Relaxed structures from a DFT study of an O vacancy holding one H in amorphous In-Ga oxide (In:Ga = 1:5)

They can include metastable forms and reference structures, such as a clean host or a free molecule. Learned potentials proposed many of the starting structures, and made any amorphous part.

A periodic cell (Ga60HIn12O107, charge -1), relaxed in r2SCAN:
180
Lattice="12.9408 0 0 0 12.9408 0 0 0 12.9408" pbc="T T T"
O 3.329 9.995 0.033
O 9.637 12.284 0.124
Ga 6.188 5.309 0.217
In 12.236 8.207 0.161
O 2.937 2.135 0.266
O 6.074 8.52 0.301
Ga 10.077 1.185 0.404
O 5.858 2.033 0.417
In 2.743 0.023 0.501
O 8.318 1.692 0.507
Ga 7.902 8.282 0.513
Ga 5.205 10.196 0.527
O 7.605 4.262 0.805
O 8.542 9.959 0.76
O 6.501 11.619 0.829
O 0.191 3.256 0.94
O 1.167 8.484 0.94
O 0.003 6.11 1.048
Ga 5.654 0.29 1.128
O 11.703 0.56 1.174
Ga 1.984 3.332 1.32
Ga 9.421 4.248 1.303
O 10.496 2.781 1.384
O 11.867 10.822 1.392
O 2.84 4.999 1.467
Ga 1.949 6.772 1.509
O 10.647 8.207 1.467
O 1.463 11.809 1.616
Ga 7.075 2.601 1.79
O 8.049 7.052 1.841
O 5.581 5.901 1.902
In 2.303 9.934 1.926
O 4.17 -0.001 2.177
Ga 12.11 2.207 2.153
O 10.389 5.516 2.177
In 10.043 10.113 2.198
O 4.522 10.279 2.309
Ga 12.74 12.35 2.285
O 6.839 0.855 2.605
Ga 4.296 4.786 2.678
O 3.09 7.975 2.702
O 0.557 1.123 2.809
Ga 12.182 5.877 2.821
O 5.348 3.226 2.87
Ga 9.705 7.199 2.859
O 8.362 3.241 3.052
O 2.024 3.212 3.163
Ga 6.731 6.763 3.188
O 1.117 6.484 3.336
O 9.652 11.844 3.377
Ga 7.928 12.634 3.544
Ga 4.872 11.754 3.598
Ga 4.419 8.844 3.691
O 9.239 8.894 3.732
O 6.181 8.4 3.768
O 1.276 9.659 3.8
O 11.33 7.15 3.942
O 6.737 11.309 3.91
O 11.21 2.133 3.973
O 12.613 4.433 3.954
O 12.382 11.8 4.066
Ga 1.665 1.621 4.202
Ga 4.908 2.026 4.237
Ga 1.567 4.766 4.193
O 3.389 5.226 4.205
O 8.486 6.244 4.244
Ga 9.436 2.276 4.282
Ga 1.797 7.95 4.387
In 7.366 4.271 4.648
O 5.959 5.735 4.646
O 4.107 10.411 4.7
O 4.873 0.254 4.812
In 7.594 9.63 4.811
O 8.522 0.81 4.932
Ga 1.027 11.189 4.851
O 2.01 12.779 4.862
Ga 10.746 11.53 4.974
O 3.285 2.176 5.127
Ga 12.128 3.155 5.245
O 3.452 7.993 5.333
O 6.183 2.73 5.414
Ga 11.742 8.201 5.37
O 9.091 3.565 5.553
O 0.791 2.403 5.682
O 0.495 7.608 5.85
O 11.53 9.982 5.807
In 4.228 6.009 5.899
Ga 8.851 6.838 5.929
O 9.004 10.899 5.909
Ga 3.351 0.39 6.065
O 1.441 4.948 6.114
O 7.611 8.107 6.364
Ga 3.695 9.967 6.438
O 1.727 10.479 6.363
O 10.662 12.842 6.391
Ga 8.709 12.644 6.539
O 10.372 7.73 6.646
O 6.867 12.891 6.75
Ga 6.633 1.787 6.872
Ga 2.147 3.191 6.925
O 11.351 3.407 6.881
O 5.724 9.93 7.011
Ga 0.668 6.252 7.149
O 3.926 11.884 7.126
O 3.763 4.238 7.236
O 9.064 5.605 7.314
Ga 9.473 3.721 7.383
O 2.796 1.49 7.546
Ga 5.677 11.722 7.527
In 10.246 9.757 7.57
O 4.635 6.705 7.812
O 7.951 2.678 7.869
Ga 6.937 8.855 7.907
O 3.14 9.19 8.046
Ga 1.521 10.082 8.11
O 5.494 1.966 8.305
O 12.051 6.137 8.312
Ga 10.868 12.872 8.25
Ga 10.242 6.604 8.406
O 8.272 10.051 8.396
O 1.007 3.494 8.51
O 8.979 12.853 8.466
Ga 12.102 3.152 8.623
O 1.645 6.804 8.626
O 12.929 9.215 8.619
Ga 4.509 4.976 8.718
Ga 3.353 7.531 8.947
O 11.086 11.179 8.884
O 11.846 1.254 8.992
Ga 3.874 1.44 9.089
O 10.346 3.703 9.113
O 6.309 4.693 9.196
O 10.375 8.314 9.337
O 6.197 11.864 9.281
Ga 6.805 2.885 9.417
O 6.706 7.822 9.431
O 1.391 11.461 9.363
Ga 8.063 11.597 9.499
In 12.931 7.461 9.775
O 9.089 5.975 9.911
Ga 7.232 6.094 9.973
O 3.788 5.897 10.109
Ga 2.342 12.817 10.229
O 3.432 2.917 10.255
Ga 1.534 3.168 10.325
In 12.623 10.595 10.252
O 3.637 8.482 10.551
O 1.181 1.334 10.701
O 12.438 3.315 10.695
O 5.798 2.039 10.818
O 8.139 2.926 10.781
Ga 9.95 3.233 10.846
Ga 12.272 1.202 10.859
Ga 9.697 9.166 10.863
O 8.583 10.597 10.978
Ga 5.565 12.174 11.023
In 5.595 8.359 11.181
O 0.751 8.794 11.264
O 12.271 12.322 11.435
O 7.357 12.797 11.397
Ga 9.948 6.271 11.517
O 11.788 6.663 11.462
O 10.595 1.658 11.589
O 1.644 4.533 11.639
O 5.664 10.428 11.564
O 6.607 6.382 11.704
Ga 3.259 5.427 11.804
O 11.22 9.808 11.78
H 2.164 12.185 11.786
Ga 7.285 1.682 11.929
Ga 4.425 2.545 12.027
O 9.031 7.804 11.979
Ga 2.46 8.653 12.037
O 4.572 0.088 12.317
O 10.182 4.587 12.262
O 4.704 4.397 12.437
In 12.567 4.671 12.416
Ga 8.031 11.444 12.644
O 2.861 6.956 12.732
Ga 11.279 11.545 12.752

A periodic cell (Ga60HIn12O107, charge -1), relaxed in HSE06:
180
Lattice="12.9408 0 0 0 12.9408 0 0 0 12.9408" pbc="T T T"
O 3.328 9.962 0.037
O 9.645 12.288 0.112
Ga 6.188 5.301 0.214
In 12.242 8.185 0.156
O 2.937 2.129 0.292
O 6.094 8.532 0.273
Ga 10.082 1.188 0.399
O 5.866 2.025 0.426
In 2.756 0.026 0.513
O 8.327 1.701 0.499
Ga 7.914 8.288 0.508
Ga 5.198 10.185 0.526
O 7.611 4.263 0.809
O 8.557 9.962 0.756
O 6.493 11.605 0.801
O 0.189 3.257 0.95
O 1.158 8.471 0.947
O 12.938 6.097 1.047
Ga 5.666 0.281 1.125
O 11.696 0.561 1.186
Ga 1.98 3.33 1.335
Ga 9.429 4.252 1.284
O 10.493 2.783 1.384
O 11.86 10.833 1.39
O 2.84 4.991 1.485
Ga 1.951 6.766 1.51
O 10.658 8.206 1.455
O 1.472 11.809 1.613
Ga 7.09 2.589 1.79
O 8.047 7.067 1.842
O 5.592 5.886 1.906
In 2.297 9.925 1.914
Ga 12.104 2.201 2.153
O 10.383 5.517 2.176
In 10.054 10.103 2.188
O 4.186 12.912 2.163
O 4.516 10.266 2.313
Ga 12.745 12.347 2.285
O 6.869 0.832 2.582
Ga 4.302 4.78 2.682
O 3.087 7.976 2.688
O 0.541 1.118 2.826
Ga 12.178 5.878 2.821
Ga 9.704 7.198 2.85
O 5.346 3.214 2.878
O 8.349 3.232 3.067
O 1.99 3.214 3.174
Ga 6.734 6.761 3.189
O 1.12 6.482 3.332
O 9.653 11.815 3.381
Ga 7.939 12.622 3.545
Ga 4.877 11.741 3.597
Ga 4.408 8.834 3.701
O 9.241 8.894 3.711
O 6.172 8.391 3.774
O 1.31 9.669 3.804
O 11.329 7.162 3.927
O 6.742 11.302 3.909
O 11.205 2.166 3.976
O 12.607 4.462 3.981
O 12.389 11.78 4.063
Ga 1.65 1.626 4.212
Ga 4.908 2.028 4.249
Ga 1.565 4.771 4.201
O 3.393 5.205 4.209
O 8.478 6.25 4.248
Ga 9.432 2.284 4.292
Ga 1.796 7.947 4.377
In 7.358 4.261 4.646
O 5.965 5.725 4.647
O 4.122 10.399 4.716
O 4.864 0.251 4.796
In 7.606 9.623 4.782
O 8.542 0.797 4.922
Ga 1.039 11.193 4.851
O 2.001 12.79 4.874
Ga 10.749 11.523 4.97
O 3.281 2.17 5.115
Ga 12.129 3.172 5.25
O 3.446 7.962 5.308
O 6.186 2.724 5.423
Ga 11.726 8.195 5.369
O 9.069 3.562 5.565
O 0.79 2.42 5.69
O 0.483 7.612 5.837
O 11.503 9.971 5.805
In 4.231 6.009 5.884
Ga 8.832 6.842 5.932
O 8.988 10.894 5.906
Ga 3.349 0.405 6.059
O 1.435 4.956 6.123
O 7.604 8.127 6.357
O 1.73 10.508 6.378
O 10.659 12.825 6.385
Ga 3.703 10.019 6.462
Ga 8.707 12.637 6.53
O 10.355 7.736 6.64
O 6.871 12.914 6.76
Ga 6.635 1.807 6.895
Ga 2.142 3.204 6.938
O 11.342 3.404 6.883
Ga 0.666 6.271 7.142
O 5.708 9.952 7.055
O 3.94 11.911 7.127
O 3.76 4.252 7.229
O 9.071 5.616 7.314
Ga 9.471 3.734 7.39
O 2.811 1.509 7.541
Ga 5.687 11.745 7.543
In 10.227 9.763 7.561
O 4.628 6.71 7.796
O 7.951 2.695 7.886
Ga 6.934 8.867 7.904
O 3.134 9.192 8.038
Ga 1.519 10.083 8.117
Ga 10.871 12.861 8.238
O 5.498 1.982 8.325
O 12.053 6.171 8.306
Ga 10.245 6.623 8.399
O 8.268 10.056 8.396
O 0.998 3.479 8.521
O 8.987 12.837 8.456
Ga 12.097 3.138 8.62
O 1.641 6.819 8.618
O -0.001 9.213 8.64
Ga 4.524 4.995 8.696
Ga 3.351 7.53 8.933
O 11.099 11.169 8.86
O 11.831 1.248 8.99
Ga 3.873 1.449 9.092
O 10.354 3.708 9.116
O 6.314 4.711 9.196
O 10.355 8.328 9.325
O 6.207 11.891 9.292
Ga 6.808 2.906 9.433
O 6.701 7.83 9.428
O 1.395 11.444 9.387
Ga 8.065 11.597 9.496
In 0.003 7.46 9.777
O 9.092 5.989 9.907
Ga 7.236 6.109 9.978
O 3.766 5.874 10.086
In 12.616 10.591 10.248
Ga 2.339 12.813 10.238
O 3.417 2.888 10.286
Ga 1.525 3.15 10.334
O 3.646 8.45 10.55
O 1.167 1.32 10.7
O 12.435 3.309 10.703
O 5.808 2.07 10.834
O 8.153 2.923 10.781
Ga 9.96 3.233 10.845
Ga 12.265 1.191 10.853
Ga 9.7 9.168 10.862
O 8.583 10.6 10.975
Ga 5.575 12.177 11.037
In 5.6 8.372 11.169
O 0.755 8.777 11.27
O 12.261 12.312 11.426
O 7.357 12.803 11.411
Ga 9.961 6.275 11.504
O 11.796 6.664 11.455
O 10.602 1.662 11.591
O 1.638 4.52 11.638
O 5.626 10.429 11.55
O 6.598 6.38 11.701
Ga 3.255 5.413 11.785
O 11.227 9.804 11.771
H 2.169 12.182 11.806
Ga 7.29 1.689 11.93
Ga 4.423 2.536 12.04
O 9.038 7.803 11.973
Ga 2.463 8.63 12.03
O 4.572 0.107 12.309
O 10.19 4.595 12.254
O 4.696 4.395 12.441
In 12.578 4.658 12.419
Ga 8.041 11.448 12.643
O 2.84 6.932 12.721
Ga 11.278 11.537 12.744

A periodic cell (Ga60HIn12O107, charge +1), relaxed in r2SCAN:
180
Lattice="12.9408 0 0 0 12.9408 0 0 0 12.9408" pbc="T T T"
O 3.253 9.985 0.014
In 12.207 8.224 0.146
O 9.581 12.341 0.054
Ga 6.16 5.38 0.184
O 6.069 8.617 0.179
Ga 10.038 1.219 0.353
O 8.301 1.8 0.369
O 5.855 2.114 0.412
Ga 7.888 8.365 0.435
Ga 5.136 10.263 0.411
O 2.873 2.176 0.49
In 2.731 0.087 0.589
O 8.536 10.034 0.69
O 7.581 4.348 0.824
O 6.455 11.63 0.759
Ga 5.653 0.323 1.047
O 1.136 8.482 0.952
O 0.197 3.382 1.118
O 12.939 6.146 1.091
O 11.669 0.611 1.154
Ga 9.424 4.317 1.225
O 10.457 2.815 1.338
O 10.617 8.244 1.432
O 11.814 10.867 1.356
Ga 1.913 6.768 1.521
Ga 1.965 3.296 1.611
O 1.423 11.846 1.61
Ga 7.143 2.607 1.722
O 2.757 4.993 1.683
O 8.064 7.134 1.766
O 5.555 6.016 1.859
In 2.24 9.966 1.891
O 4.197 0.024 2.138
Ga 12.048 2.231 2.132
O 10.41 5.523 2.18
In 9.995 10.146 2.162
O 4.511 10.343 2.221
Ga 12.692 12.382 2.241
O 6.919 0.85 2.464
Ga 4.337 4.894 2.713
O 3.077 8.031 2.734
O 0.543 1.185 2.786
Ga 9.73 7.23 2.818
Ga 12.206 5.866 2.853
O 8.35 3.239 3.024
O 5.259 3.291 2.973
Ga 6.767 6.866 3.078
O 1.159 6.486 3.389
O 9.655 11.885 3.359
O 2.209 3.108 3.476
Ga 4.938 11.844 3.474
Ga 7.947 12.683 3.493
Ga 4.423 9.022 3.582
O 9.228 8.924 3.707
O 6.133 8.436 3.792
O 1.211 9.67 3.78
O 11.222 2.187 3.946
O 11.362 7.181 3.915
O 6.747 11.364 3.874
O 12.718 4.468 4.046
O 12.37 11.875 4.04
Ga 9.444 2.307 4.242
O 8.521 6.299 4.183
Ga 1.485 1.557 4.311
Ga 1.66 4.819 4.296
O 3.483 5.264 4.338
Ga 1.804 7.999 4.349
Ga 4.74 2.3 4.448
O 6.037 5.797 4.499
O 4.87 0.449 4.638
In 7.419 4.318 4.585
O 4.101 10.594 4.639
In 7.586 9.67 4.787
O 1.965 12.756 4.803
O 8.493 0.875 4.91
Ga 0.929 11.145 4.867
Ga 10.745 11.541 4.938
Ga 12.105 3.186 5.249
O 3.48 8.22 5.304
Ga 11.789 8.216 5.345
O 6.123 2.935 5.535
O 9.166 3.65 5.467
In 4.498 6.448 5.665
Ga 3.462 0.159 5.803
O 3.243 2.071 5.755
O 0.701 2.331 5.809
O 0.542 7.589 5.848
O 11.62 10.017 5.757
Ga 8.877 6.899 5.867
O 9.032 10.884 5.883
O 1.585 4.921 6.245
O 7.552 8.088 6.309
O 10.655 12.86 6.345
Ga 3.714 9.971 6.371
O 1.759 10.515 6.358
Ga 8.71 12.635 6.481
O 10.388 7.786 6.601
O 6.856 12.888 6.608
Ga 6.772 1.796 6.779
O 11.373 3.465 6.883
O 5.732 9.977 6.907
Ga 2.069 3.21 6.977
O 3.917 11.94 7.097
Ga 0.679 6.271 7.175
Ga 9.541 3.809 7.312
O 9.084 5.661 7.253
In 10.312 9.762 7.536
Ga 5.681 11.776 7.493
O 4.355 6.417 7.666
O 8.114 2.693 7.756
Ga 6.948 8.914 7.848
O 3.18 9.128 7.989
O 3.646 3.385 8.097
Ga 1.56 10.034 8.1
Ga 10.837 12.875 8.207
O 5.81 1.826 8.338
O 12.04 6.145 8.276
Ga 10.234 6.63 8.384
O 8.342 9.985 8.385
O 8.95 12.836 8.4
O 0.979 3.308 8.549
Ga 12.065 3.12 8.627
O 0.01 9.191 8.591
Ga 4.49 4.884 8.722
O 1.607 6.763 8.689
O 11.093 11.189 8.847
Ga 3.304 7.472 8.948
O 11.794 1.25 8.978
O 6.346 4.728 9.045
O 10.375 3.786 9.12
O 6.23 11.736 9.204
Ga 7.003 2.972 9.291
O 6.535 7.827 9.302
O 10.428 8.316 9.334
O 1.388 11.424 9.343
Ga 4.3 1.964 9.397
Ga 8.05 11.572 9.427
O 3.875 0.168 9.756
In 12.873 7.449 9.792
O 9.037 6.028 9.86
Ga 7.175 6.149 9.916
O 3.863 5.894 10.097
In 12.6 10.566 10.222
Ga 1.447 3.149 10.422
Ga 2.187 12.703 10.398
O 3.541 8.444 10.537
O 1.137 1.266 10.673
O 3.279 2.865 10.678
O 8.164 2.948 10.72
Ga 12.222 1.16 10.842
O 5.706 2.339 10.775
Ga 9.977 3.257 10.838
O 12.427 3.271 10.771
Ga 9.659 9.201 10.811
Ga 5.34 12.283 10.841
O 8.531 10.639 10.943
In 5.532 8.457 11.087
O 0.688 8.784 11.283
O 7.175 12.88 11.331
O 12.248 12.296 11.413
O 10.557 1.649 11.541
Ga 9.906 6.302 11.47
O 11.751 6.657 11.478
O 5.447 10.538 11.456
O 1.547 4.678 11.554
O 6.547 6.417 11.635
O 11.172 9.822 11.742
Ga 7.202 1.746 11.83
Ga 3.222 5.438 11.768
O 8.983 7.839 11.909
H 2.142 12.072 11.878
Ga 2.402 8.618 12.051
O 10.147 4.623 12.243
Ga 4.353 2.602 12.251
O 4.511 0.222 12.354
In 12.567 4.704 12.476
O 4.618 4.471 12.565
Ga 7.956 11.526 12.567
Ga 11.197 11.532 12.696
O 2.834 6.931 12.766

A periodic cell (Ga60HIn12O107, charge +1), relaxed in HSE06:
180
Lattice="12.9408 0 0 0 12.9408 0 0 0 12.9408" pbc="T T T"
O 3.252 9.961 0.019
O 9.597 12.338 0.026
In 12.219 8.209 0.134
O 6.084 8.632 0.147
Ga 6.175 5.369 0.197
Ga 10.055 1.213 0.336
O 8.317 1.779 0.341
O 5.872 2.112 0.432
Ga 7.895 8.367 0.424
Ga 5.135 10.26 0.406
O 2.879 2.174 0.522
In 2.753 0.094 0.609
O 8.552 10.032 0.676
O 6.459 11.619 0.734
O 7.611 4.337 0.81
Ga 5.673 0.315 1.048
O 1.127 8.478 0.963
O 0.19 3.38 1.125
O 12.939 6.136 1.085
O 11.665 0.617 1.165
Ga 9.452 4.338 1.182
O 10.44 2.814 1.335
O 11.814 10.882 1.342
O 10.638 8.245 1.418
Ga 1.907 6.769 1.522
Ga 1.955 3.299 1.625
O 1.439 11.855 1.618
Ga 7.211 2.575 1.693
O 2.752 4.991 1.693
O 8.06 7.146 1.76
O 5.584 5.978 1.89
In 2.236 9.962 1.88
O 4.224 0.008 2.136
Ga 12.031 2.233 2.135
In 10.01 10.139 2.139
O 10.412 5.531 2.167
O 4.51 10.339 2.217
Ga 12.697 12.383 2.239
O 6.961 0.826 2.44
Ga 4.323 4.891 2.726
O 3.077 8.036 2.732
O 0.516 1.187 2.807
Ga 12.203 5.877 2.849
Ga 9.728 7.234 2.802
O 8.32 3.223 3.047
O 5.225 3.301 3.036
Ga 6.785 6.858 3.1
O 1.157 6.494 3.385
O 9.659 11.853 3.355
O 2.174 3.119 3.49
Ga 4.943 11.836 3.482
Ga 7.964 12.667 3.491
Ga 4.426 9.021 3.575
O 9.229 8.928 3.673
O 6.137 8.436 3.78
O 1.24 9.682 3.779
O 11.203 2.227 3.948
O 11.356 7.19 3.903
O 6.751 11.363 3.88
O 12.377 11.852 4.034
O 12.708 4.499 4.062
O 8.51 6.303 4.17
Ga 1.461 1.565 4.322
Ga 9.428 2.319 4.261
Ga 1.65 4.832 4.304
O 3.47 5.287 4.343
Ga 1.808 8.005 4.34
Ga 4.726 2.294 4.486
O 4.844 0.445 4.641
In 7.363 4.286 4.576
O 6.052 5.817 4.556
O 4.11 10.584 4.641
In 7.604 9.662 4.752
O 1.951 12.771 4.817
O 8.512 0.854 4.902
Ga 0.944 11.149 4.862
Ga 10.748 11.53 4.929
Ga 12.1 3.206 5.248
O 3.479 8.216 5.3
Ga 11.775 8.206 5.344
O 9.111 3.652 5.48
O 6.114 2.914 5.567
In 4.483 6.451 5.672
Ga 3.447 0.158 5.81
O 3.23 2.069 5.776
O 0.688 2.347 5.814
O 0.533 7.588 5.835
O 11.591 10.001 5.752
Ga 8.855 6.889 5.859
O 9.017 10.879 5.871
O 1.577 4.923 6.252
O 7.557 8.11 6.296
O 10.653 12.84 6.334
Ga 3.716 9.967 6.373
O 1.759 10.524 6.363
Ga 8.706 12.625 6.471
O 10.368 7.785 6.589
O 6.855 12.9 6.628
Ga 6.772 1.8 6.821
O 11.351 3.464 6.876
O 5.707 9.975 6.937
Ga 2.063 3.216 6.987
O 3.918 11.943 7.096
Ga 0.676 6.285 7.17
Ga 9.527 3.821 7.314
O 9.085 5.671 7.252
In 10.281 9.766 7.516
Ga 5.678 11.774 7.497
O 4.35 6.409 7.666
O 8.112 2.704 7.781
Ga 6.941 8.914 7.839
O 3.173 9.118 7.985
O 3.632 3.386 8.124
Ga 1.571 10.043 8.105
Ga 10.842 12.86 8.189
O 12.04 6.178 8.268
O 5.809 1.855 8.37
Ga 10.235 6.652 8.367
O 8.328 9.991 8.37
O 8.96 12.817 8.386
O 0.966 3.3 8.55
Ga 12.056 3.105 8.612
O 0.036 9.19 8.612
Ga 4.491 4.885 8.727
O 1.604 6.763 8.685
O 11.11 11.175 8.812
Ga 3.299 7.464 8.946
O 11.783 1.243 8.966
O 10.384 3.784 9.119
O 6.343 4.745 9.064
O 6.233 11.757 9.204
Ga 7.002 2.998 9.309
O 6.542 7.838 9.308
O 10.409 8.332 9.315
Ga 4.3 1.97 9.426
O 1.401 11.414 9.363
Ga 8.046 11.568 9.414
O 3.879 0.174 9.771
In 12.887 7.451 9.79
O 9.04 6.041 9.853
Ga 7.18 6.162 9.932
O 3.846 5.88 10.096
In 12.598 10.566 10.206
Ga 1.445 3.143 10.419
Ga 2.191 12.705 10.404
O 3.551 8.423 10.537
O 1.134 1.261 10.65
O 3.274 2.851 10.707
O 8.173 2.939 10.722
Ga 12.226 1.155 10.824
O 5.706 2.359 10.8
Ga 9.984 3.255 10.832
O 12.436 3.268 10.779
Ga 9.664 9.205 10.806
Ga 5.34 12.287 10.849
O 8.531 10.639 10.929
In 5.534 8.476 11.073
O 0.692 8.769 11.289
O 7.168 12.878 11.334
Ga 9.924 6.309 11.448
O 5.413 10.543 11.445
O 12.249 12.292 11.394
O 10.574 1.655 11.534
O 11.764 6.661 11.466
O 1.552 4.668 11.555
O 6.551 6.412 11.648
O 11.183 9.823 11.722
Ga 7.201 1.74 11.821
Ga 3.226 5.431 11.772
O 8.999 7.84 11.902
H 2.149 12.087 11.898
Ga 2.407 8.604 12.045
O 10.163 4.633 12.225
Ga 4.358 2.602 12.278
O 4.517 0.236 12.364
In 12.589 4.696 12.471
O 4.622 4.474 12.579
Ga 7.968 11.525 12.557
Ga 11.206 11.523 12.677
O 2.817 6.92 12.765

A periodic cell (Ga60HIn12O107, charge +1), relaxed in r2SCAN:
180
Lattice="12.9408 0 0 0 12.9408 0 0 0 12.9408" pbc="T T T"
O 9.578 12.286 0.107
Ga 6.154 5.32 0.189
In 12.175 8.223 0.176
O 6.015 8.553 0.257
Ga 10.037 1.172 0.411
O 2.883 2.278 0.428
Ga 5.129 10.235 0.444
O 8.259 1.68 0.497
O 5.76 1.946 0.453
Ga 7.851 8.306 0.45
O 8.408 10.013 0.732
O 6.356 11.702 0.725
O 7.562 4.252 0.796
O 1.12 8.516 0.899
O 0.164 3.358 1.06
O 0.005 6.142 1.086
Ga 5.662 0.317 1.303
In 2.399 0.521 1.331
O 11.659 0.575 1.274
Ga 9.412 4.258 1.275
O 11.74 10.772 1.344
O 10.464 2.769 1.368
Ga 1.943 3.534 1.441
O 10.531 8.216 1.399
Ga 1.935 6.838 1.496
O 1.316 11.782 1.457
O 2.851 5.116 1.581
Ga 7.062 2.611 1.779
O 8.042 7.07 1.777
In 2.28 9.981 1.821
O 5.57 5.95 1.866
Ga 12.103 2.201 2.141
O 10.398 5.503 2.185
In 9.907 10.105 2.172
O 4.48 10.411 2.244
Ga 12.6 12.234 2.227
O 4.164 0.117 2.342
O 6.873 0.873 2.652
O 0.764 1.13 2.693
Ga 4.34 4.861 2.74
O 3.084 8.053 2.664
Ga 12.194 5.888 2.845
Ga 9.699 7.202 2.825
O 5.292 3.24 2.934
O 8.368 3.239 3.028
Ga 6.746 6.826 3.098
O 2.032 3.289 3.299
O 1.156 6.526 3.364
O 9.664 11.85 3.364
Ga 4.421 9.004 3.557
Ga 7.967 12.65 3.581
O 9.162 8.887 3.713
O 1.262 9.731 3.719
Ga 4.901 11.865 3.703
O 6.126 8.411 3.785
O 11.297 2.171 3.927
O 11.357 7.234 3.867
O 6.733 11.351 3.918
O 12.376 11.877 4.041
O 12.643 4.565 4.117
Ga 9.497 2.291 4.218
O 8.532 6.256 4.214
Ga 1.631 1.688 4.294
Ga 1.616 4.871 4.314
O 3.459 5.28 4.315
Ga 1.789 8.039 4.337
Ga 4.844 2.198 4.42
O 6.026 5.746 4.514
In 7.466 4.308 4.636
O 4.111 10.51 4.668
Ga 1.016 11.232 4.801
O 2.024 12.826 4.838
O 4.853 0.39 4.907
O 8.588 0.849 4.93
In 7.554 9.638 4.853
Ga 10.749 11.498 4.963
Ga 12.102 3.216 5.265
O 3.455 8.179 5.275
Ga 11.781 8.187 5.349
O 3.218 2.243 5.382
O 6.193 2.872 5.516
O 9.197 3.58 5.501
In 4.463 6.406 5.686
O 0.698 2.351 5.758
O 0.538 7.591 5.844
O 11.597 9.982 5.767
Ga 8.897 6.861 5.895
O 9.027 10.88 5.885
Ga 3.319 0.349 6.122
O 1.549 4.909 6.243
O 7.566 8.031 6.337
O 1.739 10.495 6.281
Ga 3.69 9.975 6.389
O 10.709 12.804 6.387
Ga 8.763 12.625 6.515
O 10.407 7.735 6.618
O 6.915 12.885 6.656
Ga 6.755 1.783 6.843
O 11.36 3.385 6.912
O 5.811 9.932 6.906
Ga 2.019 3.123 6.998
O 3.947 11.836 7.119
Ga 0.684 6.251 7.179
O 9.083 5.602 7.271
Ga 9.526 3.737 7.365
Ga 5.721 11.73 7.448
In 10.424 9.714 7.6
O 2.62 1.238 7.731
O 4.453 6.553 7.696
O 8.048 2.689 7.844
O 3.704 3.65 7.84
Ga 7 8.867 7.88
O 3.095 9.137 7.96
Ga 1.449 10.008 7.991
Ga 10.878 12.857 8.249
O 12.048 6.111 8.287
O 5.702 1.797 8.362
Ga 10.239 6.552 8.402
O 8.406 9.948 8.401
O 8.985 12.843 8.428
O 12.834 9.207 8.524
O 0.968 3.422 8.599
Ga 12.085 3.113 8.655
Ga 4.532 4.989 8.726
O 1.59 6.815 8.688
Ga 3.961 2.035 8.864
Ga 3.291 7.521 8.935
O 11.825 1.235 9.025
O 11.064 11.185 8.952
O 10.394 3.759 9.149
O 6.348 4.708 9.119
O 1.311 11.476 9.144
O 6.261 11.744 9.19
Ga 6.924 2.918 9.41
O 6.615 7.81 9.358
O 10.44 8.245 9.353
Ga 8.115 11.537 9.416
Ga 2.379 0.009 9.519
In 12.824 7.485 9.764
O 9.067 5.98 9.894
Ga 7.218 6.118 9.95
O 3.834 5.934 10.106
In 12.674 10.609 10.238
Ga 1.469 3.086 10.444
O 3.36 2.831 10.456
O 3.605 8.51 10.492
O 1.21 1.192 10.64
O 8.238 2.867 10.752
O 12.436 3.244 10.813
Ga 9.659 9.161 10.798
Ga 12.294 1.112 10.883
O 5.834 2.286 10.866
Ga 10.035 3.2 10.87
Ga 5.503 12.17 10.857
O 8.585 10.633 10.956
In 5.552 8.373 11.136
O 0.727 8.843 11.186
O 7.233 12.835 11.36
H 3.46 0.054 11.549
Ga 9.913 6.279 11.509
O 11.762 6.665 11.493
O 5.628 10.461 11.503
O 12.288 12.26 11.498
O 10.613 1.595 11.613
O 1.62 4.524 11.689
O 6.572 6.391 11.672
O 11.182 9.762 11.731
Ga 3.234 5.434 11.778
Ga 7.268 1.701 11.898
O 8.964 7.82 11.917
O 4.299 0.178 12.033
Ga 2.421 8.652 11.965
Ga 4.397 2.547 12.084
O 10.167 4.599 12.275
In 12.543 4.71 12.45
O 4.64 4.414 12.495
Ga 7.938 11.492 12.582
O 2.799 6.965 12.688
Ga 11.152 11.442 12.664
O 3.287 9.989 12.894
